Relaxed point defects in SnCl4 (P21/c)

Each is one defect in a periodic cell, named by the atoms that it adds and removes. Nearby atoms may have rearranged, and its site needn't be the most stable one. Unless it was free, the lattice is the bulk crystal's, which may come from another functional.

Sb in place of one Sn atom (Cl48SbSn11, charge +1), relaxed in r2SCAN+rVV10:
60
Lattice="-9.62 0 -0.0641 2.1255 0 -9.4919 0 -19.5562 0" pbc="T T T"
Cl -5.832 -15.708 -8.981
Cl -5.819 -9.193 -8.975
Cl -5.895 -2.684 -8.994
Cl -1.025 -13.599 -8.928
Cl -1.017 -7.088 -8.91
Cl -0.92 -0.529 -8.865
Sn -0.537 -15.734 -8.295
Sn -0.521 -9.251 -8.314
Sn -0.536 -2.737 -8.306
Cl -7.34 -12.561 -7.789
Cl -7.32 -5.991 -7.809
Cl -7.398 -18.966 -7.686
Cl -2.483 -16.858 -7.747
Cl -2.468 -10.335 -7.732
Cl -2.551 -3.642 -7.662
Cl -4.11 -0.615 -6.651
Cl -3.95 -7.062 -6.597
Cl 0.845 -15.78 -6.451
Cl -4.082 -13.82 -6.47
Cl 0.903 -9.269 -6.506
Cl 0.909 -2.737 -6.51
Sb -5.916 -18.998 -5.984
Sn -5.947 -12.542 -5.963
Sn -5.904 -6.013 -5.999
Cl -5.31 -16.884 -5.492
Cl -0.687 -12.491 -5.353
Cl -5.328 -10.41 -5.422
Cl -5.412 -3.831 -5.407
Cl -0.693 -18.987 -5.319
Cl -0.623 -5.914 -5.349
Cl -6.959 -13.613 -4.196
Cl -2.07 -9.197 -4.157
Cl -6.887 -7.071 -4.221
Cl -6.856 -0.505 -4.235
Cl -2.073 -15.76 -4.094
Cl -2.145 -2.669 -4.135
Sn -1.613 -13.561 -3.551
Sn -1.589 -7.03 -3.585
Sn -1.629 -0.528 -3.524
Cl -8.302 -16.828 -3.104
Cl -8.377 -10.304 -3.053
Cl -8.355 -3.635 -3.098
Cl -3.594 -18.987 -3
Cl -3.538 -5.944 -3.002
Cl -3.569 -12.52 -2.946
Cl -4.975 -15.769 -1.85
Cl -0.167 -13.576 -1.764
Cl -5.019 -9.227 -1.836
Cl -0.157 -6.962 -1.785
Cl -5.064 -2.581 -1.781
Cl -0.17 -0.461 -1.754
Sn -6.978 -3.761 -1.255
Sn -6.944 -16.779 -1.242
Sn -6.964 -10.301 -1.237
Cl -6.448 -5.905 -0.683
Cl -6.536 -18.967 -0.629
Cl -6.482 -12.466 -0.62
Cl -1.671 -10.35 -0.586
Cl -1.752 -3.848 -0.592
Cl -1.631 -16.934 -0.478

Sb in place of one Sn atom (Cl48SbSn11, charge -1), loosely relaxed in r2SCAN+rVV10:
60
Lattice="-9.62 0 -0.0641 2.1255 0 -9.4919 0 -19.5562 0" pbc="T T T"
Cl -5.822 -15.662 -9.261
Cl -1.012 -13.605 -9.003
Cl -5.823 -9.148 -8.952
Cl -5.804 -2.598 -8.976
Cl -0.962 -7.068 -8.908
Cl -1.055 -0.572 -8.904
Sn -0.652 -15.765 -8.345
Sn -0.486 -9.239 -8.292
Sn -0.557 -2.73 -8.318
Cl -2.632 -16.838 -7.857
Cl -7.336 -6.005 -7.783
Cl -7.196 -12.874 -7.675
Cl -2.458 -10.23 -7.686
Cl -2.493 -3.829 -7.732
Cl -7.143 -18.935 -7.53
Cl -3.959 -7.113 -6.572
Cl 0.638 -15.831 -6.461
Cl 0.952 -9.279 -6.506
Cl 0.864 -2.744 -6.522
Cl -3.459 -13.238 -6.448
Cl -4.043 -0.556 -6.438
Sn -5.903 -6.042 -5.983
Cl -5.663 -15.538 -5.858
Sn -5.756 -13.077 -5.829
Sb -5.805 -18.738 -5.584
Cl -5.516 -10.704 -5.503
Cl -0.648 -19.005 -5.379
Cl -5.422 -3.872 -5.423
Cl -0.39 -12.435 -5.278
Cl -0.627 -5.967 -5.325
Cl -6.906 -0.894 -4.34
Cl -6.883 -7.123 -4.213
Cl -2.101 -2.713 -4.153
Cl -2.088 -15.727 -4.141
Cl -2.11 -9.226 -4.144
Cl -6.896 -13.323 -3.782
Sn -1.577 -13.534 -3.654
Sn -1.611 -7.072 -3.565
Sn -1.627 -0.532 -3.619
Cl -8.276 -16.932 -3.29
Cl -3.554 -19.009 -2.954
Cl -3.468 -12.424 -2.962
Cl -8.444 -10.215 -2.962
Cl -3.544 -5.959 -2.99
Cl -8.431 -3.794 -3.018
Cl -4.926 -15.857 -2.003
Cl -0.223 -13.599 -1.778
Cl -5.041 -9.235 -1.817
Cl -0.201 -7.003 -1.753
Cl -5.023 -2.747 -1.841
Cl -0.225 -0.489 -1.792
Sn -6.923 -16.836 -1.427
Sn -6.984 -10.313 -1.194
Sn -6.994 -3.761 -1.224
Cl -6.513 -19.003 -0.769
Cl -1.661 -10.356 -0.563
Cl -6.517 -5.924 -0.617
Cl -1.687 -3.815 -0.59
Cl -1.705 -16.939 -0.517
Cl -6.476 -12.419 -0.47

Sb in place of one Sn atom (Cl48SbSn11, atomic moments summing to 0.8 μB), relaxed in r2SCAN+rVV10:
60
Lattice="-9.62 0 -0.0641 2.1255 0 -9.4919 0 -19.5562 0" pbc="T T T"
Cl -5.837 -9.195 -8.991
Cl -5.769 -2.618 -9.038
Cl -5.863 -15.74 -8.921
Cl -1.03 -13.599 -8.886
Cl -1.02 -7.088 -8.917
Cl -0.924 -0.568 -8.945
Sn -0.46 -2.744 -8.38
Sn -0.565 -15.767 -8.293
Sn -0.54 -9.252 -8.325
Cl -7.345 -12.535 -7.783
Cl -7.305 -6.026 -7.827
Cl -2.411 -3.825 -7.807
Cl -2.523 -16.824 -7.695
Cl -2.486 -10.334 -7.739
Cl -7.101 -19.08 -7.544
Cl -3.966 -13.582 -6.574
Cl -3.949 -7.121 -6.594
Cl 0.949 -2.776 -6.564
Cl -3.775 -0.677 -6.631
Cl 0.862 -15.803 -6.492
Cl 0.881 -9.275 -6.516
Sn -5.916 -12.512 -5.982
Sn -5.882 -6.01 -6.021
Sb -5.672 -19.061 -5.687
Cl -5.35 -3.848 -5.469
Cl -0.586 -18.961 -5.385
Cl -5.422 -10.347 -5.404
Cl -0.627 -5.96 -5.355
Cl -5.469 -16.701 -5.338
Cl -0.638 -12.488 -5.319
Cl -6.893 -13.595 -4.209
Cl -2.086 -9.227 -4.164
Cl -6.875 -7.077 -4.246
Cl -2.013 -2.739 -4.24
Cl -2.096 -15.743 -4.12
Cl -7.043 -0.672 -4.108
Sn -1.594 -0.556 -3.683
Sn -1.596 -7.06 -3.588
Sn -1.612 -13.574 -3.547
Cl -3.576 -19.056 -3.09
Cl -8.401 -10.289 -3.067
Cl -8.348 -3.782 -3.09
Cl -8.39 -16.803 -3.002
Cl -3.56 -12.491 -2.97
Cl -3.544 -5.985 -2.997
Cl -4.955 -2.731 -1.872
Cl -5.042 -15.706 -1.767
Cl -5.037 -9.222 -1.841
Cl -0.165 -7.031 -1.788
Cl -0.248 -0.475 -1.817
Cl -0.193 -13.543 -1.738
Sn -6.983 -10.302 -1.256
Sn -6.926 -3.765 -1.282
Sn -6.977 -16.812 -1.186
Cl -6.502 -12.462 -0.65
Cl -6.471 -5.928 -0.658
Cl -1.609 -3.833 -0.657
Cl -6.455 -18.975 -0.626
Cl -1.727 -16.898 -0.553
Cl -1.69 -10.353 -0.596

Sb in place of one Sn atom (Cl48SbSn11, charge +1), relaxed in HSE06:
60
Lattice="-9.62 0 -0.0641 2.1255 0 -9.4919 0 -19.5562 0" pbc="T T T"
Cl -5.821 -15.709 -8.992
Cl -5.81 -9.191 -8.983
Cl -5.885 -2.684 -9.004
Cl -1.033 -13.615 -8.918
Cl -1.018 -7.104 -8.903
Cl -0.93 -0.543 -8.866
Sn -0.537 -15.736 -8.289
Sn -0.523 -9.257 -8.314
Sn -0.539 -2.736 -8.304
Cl -7.335 -12.56 -7.776
Cl -7.317 -5.982 -7.798
Cl -7.372 -18.969 -7.678
Cl -2.466 -16.862 -7.742
Cl -2.452 -10.34 -7.721
Cl -2.534 -3.642 -7.65
Cl -3.961 -7.062 -6.605
Cl -4.114 -0.607 -6.65
Cl 0.846 -15.784 -6.46
Cl -4.089 -13.805 -6.481
Cl 0.895 -9.267 -6.518
Cl 0.903 -2.736 -6.522
Sb -5.909 -19.01 -5.991
Sn -5.941 -12.538 -5.965
Sn -5.903 -6.02 -6.002
Cl -5.32 -16.922 -5.478
Cl -5.33 -10.416 -5.421
Cl -5.417 -3.85 -5.41
Cl -0.703 -18.989 -5.309
Cl -0.697 -12.496 -5.343
Cl -0.638 -5.915 -5.34
Cl -6.948 -13.612 -4.212
Cl -2.071 -9.182 -4.156
Cl -6.874 -7.073 -4.229
Cl -6.836 -0.492 -4.25
Cl -2.075 -15.742 -4.096
Cl -2.149 -2.656 -4.13
Sn -1.59 -7.029 -3.582
Sn -1.616 -13.558 -3.548
Sn -1.629 -0.527 -3.523
Cl -8.307 -16.835 -3.09
Cl -8.357 -3.644 -3.085
Cl -3.577 -18.983 -2.995
Cl -8.372 -10.307 -3.042
Cl -3.522 -5.941 -2.995
Cl -3.557 -12.522 -2.934
Cl -4.989 -15.768 -1.861
Cl -0.174 -13.578 -1.773
Cl -5.032 -9.227 -1.847
Cl -0.162 -6.962 -1.795
Cl -5.081 -2.585 -1.79
Cl -0.173 -0.46 -1.766
Sn -6.981 -3.762 -1.258
Sn -6.944 -16.774 -1.248
Sn -6.964 -10.293 -1.239
Cl -6.446 -5.891 -0.685
Cl -6.536 -18.949 -0.636
Cl -6.482 -12.446 -0.627
Cl -1.681 -10.35 -0.58
Cl -1.764 -3.85 -0.578
Cl -1.647 -16.924 -0.473

Sb in place of one Sn atom (Cl48SbSn11, atomic moments summing to 0.8 μB), relaxed in HSE06:
60
Lattice="-9.62 0 -0.0641 2.1255 0 -9.4919 0 -19.5562 0" pbc="T T T"
Cl -5.824 -9.196 -8.998
Cl -5.759 -2.628 -9.046
Cl -5.852 -15.735 -8.937
Cl -1.031 -13.617 -8.886
Cl -1.02 -7.106 -8.913
Cl -0.929 -0.582 -8.936
Sn -0.468 -2.748 -8.373
Sn -0.565 -15.772 -8.291
Sn -0.54 -9.259 -8.322
Cl -7.338 -12.533 -7.773
Cl -7.301 -6.024 -7.816
Cl -2.399 -3.837 -7.8
Cl -2.507 -16.826 -7.686
Cl -2.47 -10.338 -7.728
Cl -7.082 -19.076 -7.528
Cl -3.809 -0.659 -6.657
Cl -3.982 -13.584 -6.58
Cl -3.964 -7.121 -6.604
Cl 0.94 -2.776 -6.573
Cl 0.859 -15.802 -6.504
Cl 0.876 -9.273 -6.527
Sn -5.914 -12.511 -5.983
Sn -5.881 -6.011 -6.024
Sb -5.67 -19.064 -5.695
Cl -5.353 -3.861 -5.464
Cl -0.606 -18.958 -5.372
Cl -5.471 -16.73 -5.361
Cl -5.421 -10.357 -5.407
Cl -0.65 -12.486 -5.31
Cl -0.639 -5.962 -5.345
Cl -6.862 -7.075 -4.257
Cl -6.88 -13.592 -4.219
Cl -2.087 -9.212 -4.162
Cl -2.02 -2.711 -4.215
Cl -2.096 -15.727 -4.117
Cl -7.034 -0.661 -4.138
Sn -1.582 -0.545 -3.661
Sn -1.597 -7.058 -3.584
Sn -1.613 -13.57 -3.545
Cl -3.563 -19.059 -3.099
Cl -8.394 -10.291 -3.056
Cl -8.341 -3.786 -3.078
Cl -8.386 -16.802 -2.995
Cl -3.544 -12.489 -2.961
Cl -3.527 -5.98 -2.988
Cl -4.973 -2.731 -1.886
Cl -5.057 -15.703 -1.774
Cl -5.049 -9.22 -1.849
Cl -0.17 -7.036 -1.797
Cl -0.237 -0.484 -1.811
Cl -0.196 -13.547 -1.749
Sn -6.981 -10.297 -1.257
Sn -6.924 -3.769 -1.283
Sn -6.977 -16.809 -1.193
Cl -6.498 -12.445 -0.655
Cl -6.47 -5.919 -0.66
Cl -6.455 -18.96 -0.636
Cl -1.702 -10.356 -0.587
Cl -1.622 -3.836 -0.639
Cl -1.734 -16.9 -0.54

Sb in place of one Sn atom (Cl48SbSn11, charge -1), relaxed in HSE06:
60
Lattice="-9.62 0 -0.0641 2.1255 0 -9.4919 0 -19.5562 0" pbc="T T T"
Cl -5.811 -15.669 -9.253
Cl -1.029 -13.625 -9.004
Cl -5.804 -9.142 -8.959
Cl -5.794 -2.614 -8.981
Cl -0.951 -7.084 -8.904
Cl -1.059 -0.581 -8.902
Sn -0.659 -15.772 -8.34
Sn -0.492 -9.246 -8.287
Sn -0.563 -2.727 -8.315
Cl -2.632 -16.845 -7.869
Cl -7.327 -6.008 -7.771
Cl -7.186 -12.882 -7.657
Cl -2.455 -10.224 -7.666
Cl -2.481 -3.835 -7.728
Cl -7.129 -18.936 -7.512
Cl -3.97 -7.12 -6.585
Cl 0.64 -15.836 -6.473
Cl 0.952 -9.273 -6.518
Cl 0.868 -2.744 -6.537
Cl -3.475 -13.237 -6.446
Cl -4.066 -0.537 -6.434
Sn -5.897 -6.048 -5.983
Cl -5.67 -15.556 -5.852
Sn -5.752 -13.096 -5.827
Sb -5.802 -18.728 -5.595
Cl -5.51 -10.74 -5.497
Cl -0.671 -19.005 -5.373
Cl -5.419 -3.886 -5.423
Cl -0.412 -12.434 -5.268
Cl -0.642 -5.968 -5.314
Cl -6.888 -0.864 -4.368
Cl -2.091 -15.702 -4.151
Cl -6.872 -7.124 -4.224
Cl -2.12 -9.207 -4.145
Cl -2.105 -2.694 -4.147
Cl -6.879 -13.314 -3.788
Sn -1.578 -13.53 -3.642
Sn -1.615 -7.068 -3.559
Sn -1.626 -0.526 -3.61
Cl -8.258 -16.946 -3.292
Cl -3.555 -19.011 -2.972
Cl -3.458 -12.414 -2.966
Cl -8.44 -10.213 -2.951
Cl -3.535 -5.955 -2.984
Cl -8.414 -3.789 -3.014
Cl -4.933 -15.872 -2.006
Cl -0.22 -13.601 -1.787
Cl -5.052 -9.229 -1.823
Cl -0.198 -7.004 -1.765
Cl -5.026 -2.749 -1.847
Cl -0.223 -0.498 -1.801
Sn -6.927 -16.83 -1.427
Sn -6.981 -10.306 -1.196
Sn -6.985 -3.759 -1.228
Cl -6.51 -18.983 -0.763
Cl -1.674 -10.353 -0.554
Cl -6.52 -5.911 -0.621
Cl -1.707 -3.816 -0.578
Cl -1.722 -16.938 -0.509
Cl -6.473 -12.403 -0.48
